Relaxed structures from a DFT study of a free-standing 1.88 nm thick (110) film of Al3Sc (Pm-3m); 13 atomic layers, both faces Al-terminated

They can include metastable forms, forms that only their symmetry keeps from distorting, and reference structures, such as a clean host or a free molecule. Many lattices were held, and may come from another functional.

A film (20 Al and 6 Sc atoms), relaxed in PBEsol:
26
Lattice="4.0866 0 0 0 5.7793 0 0 0 32.3" pbc="T T F"
Al 2.043 1.403 7.564
Al 2.043 4.377 7.564
Al 0 0 8.741
Sc 0 2.89 8.981
Al 2.043 1.425 10.367
Al 2.043 4.355 10.367
Sc 0 0 11.823
Al 0 2.89 11.811
Al 2.043 1.44 13.271
Al 2.043 4.34 13.271
Al 0 0 14.72
Sc 0 2.89 14.695
Al 2.043 1.445 16.15
Al 2.043 4.335 16.15
Sc 0 0 17.605
Al 0 2.89 17.58
Al 2.043 1.45 19.029
Al 2.043 4.329 19.029
Al 0 0 20.489
Sc 0 2.89 20.477
Al 2.043 1.465 21.933
Al 2.043 4.314 21.933
Sc 0 0 23.319
Al 0 2.89 23.559
Al 2.043 1.487 24.736
Al 2.043 4.292 24.736

A film (20 Al and 6 Sc atoms), relaxed in r2SCAN:
26
Lattice="4.0866 0 0 0 5.7793 0 0 0 32.3" pbc="T T F"
Al 2.043 1.382 7.544
Al 2.043 4.397 7.544
Al 0 0 8.728
Sc 0 2.89 8.955
Al 2.043 1.424 10.35
Al 2.043 4.355 10.35
Sc 0 0 11.819
Al 0 2.89 11.795
Al 2.043 1.441 13.263
Al 2.043 4.338 13.263
Al 0 0 14.715
Sc 0 2.89 14.692
Al 2.043 1.445 16.15
Al 2.043 4.335 16.15
Sc 0 0 17.608
Al 0 2.89 17.585
Al 2.043 1.449 19.037
Al 2.043 4.331 19.037
Al 0 0 20.505
Sc 0 2.89 20.481
Al 2.043 1.465 21.95
Al 2.043 4.314 21.95
Sc 0 0 23.345
Al 0 2.89 23.572
Al 2.043 1.508 24.756
Al 2.043 4.272 24.756
